Relaxed structures from a DFT study of Fe on Ga's site at the antiphase boundary on (110) in GaSb (F-43m)

They can include metastable forms and reference structures, such as a clean host or a free molecule. Learned potentials proposed many of the starting structures, and made any amorphous part.

A guest at one site (FeGa63Sb64, net moment 5 μB), relaxed in r2SCAN:
128
Lattice="8.6727 -6.1325 0 8.6727 6.1325 0 0 0 34.7231" pbc="T T T"
Ga 6.5 -3.017 1.076
Ga 10.847 -3.016 1.077
Sb 4.332 -1.482 1.071
Sb 8.673 -1.487 1.069
Sb 13.015 -1.482 1.07
Ga 6.515 3.12 1.066
Ga 10.832 3.12 1.066
Sb 8.673 4.671 1.1
Fe 8.673 -6.082 3.242
Sb 6.533 -4.571 3.237
Sb 10.814 -4.571 3.237
Ga 8.673 0.047 3.236
Ga 4.335 0.06 3.235
Ga 13.011 0.06 3.235
Sb 6.51 1.586 3.237
Sb 10.837 1.586 3.237
Ga 6.498 -2.993 5.377
Ga 10.848 -2.994 5.377
Sb 4.332 -1.462 5.411
Sb 8.674 -1.471 5.411
Sb 13.014 -1.462 5.411
Ga 6.512 3.143 5.391
Ga 10.835 3.142 5.391
Sb 8.673 4.682 5.392
Sb 2.166 1.5 7.49
Sb 6.505 1.497 7.496
Sb 10.842 1.497 7.496
Sb 15.181 1.5 7.49
Ga 8.673 -0.054 7.672
Ga 13.014 -0.05 7.674
Ga 4.333 -0.05 7.674
Ga 8.673 6.072 7.671
Ga 8.673 -1.481 9.65
Ga 13.008 -1.479 9.65
Ga 4.339 -1.479 9.65
Ga 8.673 4.647 9.654
Sb 6.505 -3.033 9.829
Sb 10.842 -3.033 9.828
Sb 6.504 3.099 9.83
Sb 10.843 3.099 9.83
Sb 4.337 -0.066 11.914
Sb 8.674 -0.066 11.913
Sb 13.009 -0.066 11.913
Ga 2.169 1.463 11.936
Ga 6.506 1.462 11.938
Ga 10.841 1.462 11.938
Ga 15.177 1.463 11.936
Sb 8.673 6.068 11.913
Sb 6.505 -3.114 14.09
Sb 10.841 -3.114 14.09
Ga 4.337 -1.579 14.093
Ga 8.673 -1.579 14.092
Ga 13.009 -1.579 14.092
Sb 6.505 3.019 14.091
Sb 10.842 3.02 14.091
Ga 8.673 4.553 14.092
Sb 4.337 -0.049 16.263
Sb 8.673 -0.05 16.262
Sb 13.01 -0.049 16.262
Ga 2.169 1.484 16.258
Ga 6.505 1.484 16.259
Ga 10.841 1.484 16.259
Ga 15.178 1.484 16.258
Sb 8.673 6.083 16.262
Sb 6.505 -3.116 18.427
Sb 10.842 -3.116 18.427
Ga 4.337 -1.583 18.431
Ga 8.673 -1.583 18.43
Ga 13.01 -1.583 18.43
Sb 6.505 3.016 18.427
Sb 10.842 3.016 18.427
Ga 8.673 4.55 18.43
Sb 4.337 -0.049 20.599
Sb 8.673 -0.049 20.599
Sb 13.01 -0.049 20.599
Ga 2.169 1.486 20.597
Ga 6.505 1.486 20.597
Ga 10.842 1.486 20.597
Ga 15.178 1.486 20.597
Sb 8.673 6.084 20.599
Sb 6.505 -3.135 22.776
Sb 10.842 -3.135 22.776
Ga 4.337 -1.606 22.752
Ga 8.674 -1.606 22.752
Ga 13.01 -1.606 22.752
Sb 6.505 2.998 22.776
Sb 10.842 2.998 22.776
Ga 8.673 4.526 22.752
Sb 8.674 -6.101 24.858
Sb 4.337 0.032 24.858
Sb 8.674 0.032 24.859
Sb 13.01 0.032 24.858
Ga 6.506 -4.549 25.039
Ga 10.842 -4.549 25.039
Ga 6.505 1.584 25.039
Ga 10.842 1.584 25.039
Ga 6.505 -3.121 27.016
Ga 10.842 -3.121 27.016
Ga 6.506 3.012 27.015
Ga 10.842 3.012 27.015
Sb 4.337 -1.568 27.196
Sb 8.674 -1.569 27.196
Sb 13.01 -1.568 27.196
Sb 8.674 4.564 27.196
Ga 8.674 -6.062 29.303
Sb 6.506 -4.534 29.279
Sb 10.842 -4.534 29.279
Ga 4.338 0.07 29.303
Ga 8.674 0.07 29.303
Ga 13.01 0.07 29.303
Sb 6.506 1.598 29.278
Sb 10.842 1.598 29.278
Ga 6.505 -3.022 31.459
Ga 10.842 -3.022 31.459
Sb 4.338 -1.487 31.456
Sb 8.674 -1.488 31.456
Sb 13.01 -1.487 31.456
Ga 6.506 3.112 31.457
Ga 10.842 3.112 31.457
Sb 8.674 4.645 31.455
Ga 8.674 -6.091 33.63
Sb 6.508 -4.552 33.63
Sb 10.84 -4.552 33.63
Ga 4.336 0.05 33.624
Ga 8.674 0.048 33.624
Ga 13.011 0.05 33.624
Sb 6.506 1.58 33.624
Sb 10.842 1.58 33.624

A guest at one site (FeGa63Sb64, net moment 5 μB), relaxed in r2SCAN:
128
Lattice="8.6727 -6.1325 0 8.6727 6.1325 0 0 0 34.7231" pbc="T T T"
Ga 6.506 -3.024 1.075
Ga 10.84 -3.024 1.075
Sb 4.337 -1.491 1.068
Sb 8.673 -1.49 1.068
Sb 13.009 -1.491 1.069
Ga 6.506 3.109 1.07
Ga 10.84 3.109 1.071
Sb 8.673 4.642 1.069
Ga 8.673 -6.1 3.246
Sb 6.508 -4.557 3.246
Sb 10.838 -4.558 3.246
Ga 4.334 0.043 3.235
Ga 8.673 0.037 3.24
Ga 13.013 0.043 3.235
Sb 6.505 1.571 3.236
Sb 10.841 1.571 3.236
Ga 6.495 -2.998 5.399
Ga 10.852 -2.998 5.399
Sb 4.33 -1.465 5.416
Sb 8.674 -1.478 5.419
Sb 13.017 -1.466 5.416
Ga 6.508 3.13 5.387
Ga 10.84 3.131 5.386
Sb 8.674 4.664 5.446
Sb 2.167 1.496 7.511
Sb 6.51 1.497 7.497
Sb 10.839 1.499 7.497
Sb 15.181 1.496 7.512
Fe 8.674 -6.116 7.6
Ga 8.675 -0.057 7.677
Ga 4.343 -0.049 7.678
Ga 13.005 -0.049 7.678
Ga 8.674 4.677 9.59
Ga 4.329 -1.477 9.654
Ga 8.675 -1.485 9.653
Ga 13.018 -1.478 9.654
Sb 6.499 -3.025 9.838
Sb 10.85 -3.027 9.839
Sb 6.513 3.104 9.827
Sb 10.835 3.104 9.828
Sb 4.334 -0.063 11.917
Sb 8.675 -0.063 11.913
Sb 13.016 -0.063 11.917
Ga 2.164 1.462 11.941
Ga 6.504 1.462 11.938
Ga 10.845 1.461 11.939
Ga 15.186 1.464 11.94
Sb 8.675 6.062 11.893
Sb 6.508 -3.111 14.092
Sb 10.841 -3.111 14.092
Ga 4.339 -1.579 14.093
Ga 8.674 -1.575 14.093
Ga 13.011 -1.579 14.093
Sb 6.507 3.022 14.088
Sb 10.841 3.022 14.088
Ga 8.674 4.558 14.086
Sb 4.337 -0.047 16.262
Sb 8.674 -0.046 16.263
Sb 13.01 -0.047 16.262
Ga 2.169 1.487 16.259
Ga 6.506 1.487 16.258
Ga 10.842 1.487 16.258
Ga 15.179 1.486 16.26
Sb 8.674 6.086 16.26
Sb 6.505 -3.114 18.428
Sb 10.842 -3.114 18.428
Ga 4.337 -1.579 18.43
Ga 8.673 -1.581 18.431
Ga 13.009 -1.579 18.43
Sb 6.505 3.019 18.426
Sb 10.842 3.019 18.427
Ga 8.673 4.552 18.429
Sb 4.336 -0.046 20.599
Sb 8.673 -0.046 20.599
Sb 13.009 -0.046 20.599
Ga 2.168 1.488 20.597
Ga 6.505 1.488 20.596
Ga 10.841 1.488 20.596
Ga 15.178 1.488 20.597
Sb 8.673 6.086 20.598
Sb 6.505 -3.132 22.776
Sb 10.841 -3.132 22.776
Ga 4.336 -1.604 22.752
Ga 8.673 -1.604 22.752
Ga 13.009 -1.604 22.752
Sb 6.505 3 22.775
Sb 10.841 3 22.775
Ga 8.673 4.528 22.751
Sb 8.672 -6.099 24.858
Sb 4.336 0.034 24.858
Sb 8.673 0.034 24.858
Sb 13.009 0.034 24.858
Ga 6.505 -4.547 25.039
Ga 10.84 -4.547 25.039
Ga 6.504 1.586 25.038
Ga 10.841 1.586 25.038
Ga 6.504 -3.119 27.016
Ga 10.841 -3.119 27.016
Ga 6.504 3.013 27.015
Ga 10.84 3.013 27.014
Sb 4.336 -1.567 27.195
Sb 8.672 -1.567 27.195
Sb 13.009 -1.567 27.195
Sb 8.672 4.566 27.195
Ga 8.672 -6.062 29.303
Sb 6.504 -4.534 29.279
Sb 10.84 -4.534 29.278
Ga 4.336 0.07 29.302
Ga 8.672 0.07 29.303
Ga 13.009 0.07 29.302
Sb 6.504 1.598 29.277
Sb 10.841 1.598 29.277
Ga 6.504 -3.023 31.459
Ga 10.841 -3.023 31.459
Sb 4.336 -1.489 31.454
Sb 8.673 -1.489 31.454
Sb 13.009 -1.489 31.454
Ga 6.505 3.11 31.457
Ga 10.841 3.11 31.457
Sb 8.673 4.644 31.455
Ga 8.673 -6.088 33.625
Sb 6.504 -4.555 33.628
Sb 10.841 -4.555 33.628
Ga 4.336 0.043 33.624
Ga 8.673 0.044 33.623
Ga 13.009 0.043 33.624
Sb 6.505 1.577 33.625
Sb 10.841 1.577 33.625

A guest at one site (FeGa63Sb64, net moment 5 μB), relaxed in r2SCAN:
128
Lattice="8.6727 -6.1325 0 8.6727 6.1325 0 0 0 34.7231" pbc="T T T"
Ga 6.507 -3.016 1.072
Ga 10.842 -3.025 1.077
Sb 4.338 -1.485 1.066
Sb 8.676 -1.485 1.071
Sb 13.008 -1.485 1.071
Ga 6.504 3.116 1.071
Ga 10.842 3.115 1.071
Sb 8.674 4.647 1.066
Ga 8.685 -6.08 3.232
Sb 6.511 -4.55 3.241
Ga 8.668 0.048 3.242
Ga 13.016 0.048 3.242
Ga 4.326 0.053 3.232
Sb 6.5 1.582 3.241
Sb 10.842 1.577 3.239
Sb 10.842 -4.525 3.276
Ga 6.507 -2.982 5.388
Fe 10.842 -2.996 5.404
Sb 4.332 -1.462 5.413
Sb 8.7 -1.488 5.41
Sb 12.983 -1.488 5.41
Ga 10.842 3.137 5.389
Ga 6.504 3.15 5.388
Sb 8.678 4.67 5.414
Sb 2.169 1.515 7.485
Sb 6.499 1.5 7.491
Sb 10.841 1.493 7.491
Sb 15.182 1.5 7.492
Ga 4.328 -0.051 7.678
Ga 8.666 -0.055 7.664
Ga 13.015 -0.055 7.664
Ga 8.682 6.082 7.678
Ga 8.677 -1.481 9.645
Ga 13.005 -1.481 9.645
Ga 4.337 -1.485 9.655
Ga 8.673 4.648 9.655
Sb 6.508 -3.032 9.83
Sb 10.841 -3.037 9.835
Sb 6.502 3.101 9.829
Sb 10.841 3.096 9.826
Sb 4.337 -0.065 11.914
Sb 8.673 -0.066 11.91
Sb 13.009 -0.066 11.91
Ga 2.168 1.461 11.945
Ga 6.506 1.463 11.936
Ga 10.841 1.462 11.937
Ga 15.176 1.463 11.936
Sb 8.672 6.068 11.914
Sb 6.505 -3.113 14.09
Sb 10.841 -3.111 14.094
Ga 4.337 -1.579 14.093
Ga 8.673 -1.578 14.091
Ga 13.01 -1.577 14.091
Sb 6.504 3.019 14.09
Sb 10.841 3.02 14.089
Ga 8.672 4.553 14.093
Sb 4.337 -0.048 16.262
Sb 8.673 -0.048 16.261
Sb 13.01 -0.048 16.261
Ga 2.169 1.485 16.261
Ga 6.505 1.485 16.259
Ga 10.841 1.485 16.258
Ga 15.178 1.485 16.259
Sb 8.673 6.084 16.262
Sb 6.505 -3.115 18.427
Sb 10.841 -3.115 18.429
Ga 4.337 -1.582 18.43
Ga 8.673 -1.581 18.43
Ga 13.009 -1.581 18.43
Sb 6.505 3.018 18.427
Sb 10.841 3.017 18.427
Ga 8.673 4.551 18.43
Sb 4.337 -0.048 20.599
Sb 8.673 -0.048 20.599
Sb 13.01 -0.048 20.599
Ga 2.169 1.487 20.598
Ga 6.505 1.487 20.597
Ga 10.841 1.486 20.597
Ga 15.178 1.487 20.597
Sb 8.673 6.085 20.599
Sb 6.505 -3.134 22.776
Sb 10.842 -3.134 22.776
Ga 4.337 -1.605 22.752
Ga 8.674 -1.605 22.752
Ga 13.01 -1.605 22.752
Sb 6.505 2.999 22.776
Sb 10.842 2.999 22.775
Ga 8.673 4.527 22.752
Sb 8.674 -6.1 24.858
Sb 4.337 0.033 24.858
Sb 8.674 0.033 24.858
Sb 13.01 0.033 24.858
Ga 6.506 -4.547 25.039
Ga 10.842 -4.547 25.039
Ga 6.505 1.585 25.039
Ga 10.842 1.585 25.039
Ga 6.506 -3.12 27.015
Ga 10.842 -3.12 27.015
Ga 6.506 3.013 27.015
Ga 10.842 3.013 27.015
Sb 4.338 -1.567 27.195
Sb 8.674 -1.567 27.196
Sb 13.01 -1.568 27.196
Sb 8.674 4.565 27.195
Ga 8.674 -6.062 29.302
Sb 6.506 -4.534 29.278
Sb 10.842 -4.533 29.279
Ga 4.337 0.071 29.302
Ga 8.674 0.071 29.303
Ga 13.011 0.071 29.303
Sb 6.506 1.599 29.278
Sb 10.842 1.599 29.278
Ga 6.506 -3.021 31.457
Ga 10.842 -3.02 31.458
Sb 4.338 -1.487 31.454
Sb 8.674 -1.487 31.456
Sb 13.011 -1.487 31.455
Ga 6.506 3.111 31.457
Ga 10.842 3.111 31.457
Sb 8.674 4.646 31.454
Ga 8.675 -6.084 33.623
Sb 6.506 -4.551 33.627
Sb 10.842 -4.552 33.626
Ga 4.338 0.048 33.623
Ga 8.674 0.048 33.625
Ga 13.011 0.047 33.625
Sb 6.506 1.581 33.627
Sb 10.842 1.581 33.627

A guest at one site (FeGa63Sb64, net moment 5 μB), relaxed in r2SCAN:
128
Lattice="8.6727 -6.1325 0 8.6727 6.1325 0 0 0 34.7231" pbc="T T T"
Ga 6.507 -3.003 1.069
Fe 10.841 -3.015 1.07
Sb 4.333 -1.478 1.066
Sb 8.702 -1.502 1.066
Sb 12.98 -1.502 1.066
Ga 6.502 3.129 1.069
Ga 10.841 3.116 1.069
Sb 8.676 4.655 1.066
Ga 8.679 -6.081 3.238
Sb 6.509 -4.547 3.234
Sb 10.84 -4.532 3.211
Ga 8.666 0.048 3.226
Ga 13.014 0.048 3.226
Ga 4.328 0.052 3.238
Sb 6.499 1.585 3.234
Sb 10.84 1.578 3.235
Ga 6.506 -2.992 5.387
Ga 10.84 -2.998 5.383
Sb 4.335 -1.467 5.416
Sb 8.673 -1.465 5.409
Sb 13.006 -1.465 5.409
Ga 6.502 3.141 5.387
Ga 10.84 3.138 5.385
Sb 8.672 4.666 5.416
Sb 2.167 1.5 7.495
Sb 6.504 1.5 7.494
Sb 10.84 1.5 7.494
Sb 15.175 1.5 7.494
Ga 4.335 -0.051 7.675
Ga 8.672 -0.053 7.673
Ga 13.008 -0.053 7.673
Ga 8.671 6.082 7.675
Ga 8.672 -1.481 9.65
Ga 13.008 -1.48 9.65
Ga 4.336 -1.479 9.652
Ga 8.672 4.653 9.652
Sb 6.504 -3.032 9.831
Sb 10.84 -3.032 9.833
Sb 6.504 3.1 9.831
Sb 10.84 3.1 9.831
Sb 4.336 -0.066 11.915
Sb 8.672 -0.066 11.913
Sb 13.009 -0.066 11.913
Ga 2.168 1.462 11.939
Ga 6.504 1.462 11.938
Ga 10.84 1.462 11.938
Ga 15.176 1.462 11.938
Sb 8.672 6.067 11.915
Sb 6.505 -3.113 14.091
Sb 10.841 -3.113 14.092
Ga 4.337 -1.579 14.093
Ga 8.673 -1.579 14.092
Ga 13.009 -1.579 14.092
Sb 6.504 3.019 14.091
Sb 10.841 3.019 14.091
Ga 8.673 4.553 14.093
Sb 4.337 -0.049 16.263
Sb 8.673 -0.05 16.263
Sb 13.01 -0.05 16.263
Ga 2.169 1.484 16.26
Ga 6.505 1.484 16.259
Ga 10.841 1.484 16.259
Ga 15.178 1.484 16.259
Sb 8.673 6.083 16.263
Sb 6.506 -3.116 18.428
Sb 10.842 -3.116 18.428
Ga 4.337 -1.583 18.431
Ga 8.674 -1.583 18.431
Ga 13.01 -1.583 18.431
Sb 6.505 3.017 18.428
Sb 10.842 3.016 18.428
Ga 8.674 4.55 18.431
Sb 4.338 -0.048 20.599
Sb 8.674 -0.048 20.6
Sb 13.011 -0.048 20.6
Ga 2.17 1.486 20.597
Ga 6.506 1.486 20.597
Ga 10.843 1.486 20.598
Ga 15.179 1.486 20.597
Sb 8.674 6.084 20.599
Sb 6.507 -3.134 22.776
Sb 10.843 -3.134 22.776
Ga 4.339 -1.605 22.752
Ga 8.675 -1.606 22.752
Ga 13.011 -1.606 22.752
Sb 6.507 2.999 22.776
Sb 10.843 2.999 22.777
Ga 8.675 4.527 22.752
Sb 8.675 -6.1 24.859
Sb 4.339 0.033 24.859
Sb 8.675 0.033 24.859
Sb 13.012 0.032 24.859
Ga 6.507 -4.547 25.039
Ga 10.843 -4.548 25.039
Ga 6.507 1.585 25.039
Ga 10.843 1.585 25.04
Ga 6.508 -3.12 27.016
Ga 10.844 -3.119 27.015
Ga 6.507 3.013 27.016
Ga 10.844 3.012 27.016
Sb 4.339 -1.568 27.196
Sb 8.675 -1.567 27.197
Sb 13.012 -1.567 27.197
Sb 8.675 4.565 27.196
Ga 8.675 -6.061 29.303
Sb 6.507 -4.533 29.279
Sb 10.843 -4.534 29.276
Ga 4.339 0.071 29.303
Ga 8.675 0.071 29.306
Ga 13.012 0.071 29.305
Sb 6.507 1.6 29.279
Sb 10.843 1.598 29.279
Ga 6.508 -3.018 31.458
Ga 10.843 -3.026 31.46
Sb 4.338 -1.487 31.453
Sb 8.677 -1.486 31.459
Sb 13.009 -1.486 31.459
Ga 6.505 3.114 31.458
Ga 10.843 3.112 31.458
Sb 8.675 4.645 31.453
Ga 8.682 -6.078 33.619
Sb 6.511 -4.547 33.628
Ga 4.329 0.054 33.619
Ga 8.668 0.05 33.63
Ga 13.016 0.05 33.63
Sb 6.501 1.586 33.628
Sb 10.842 1.579 33.627
Sb 10.842 -4.529 33.653
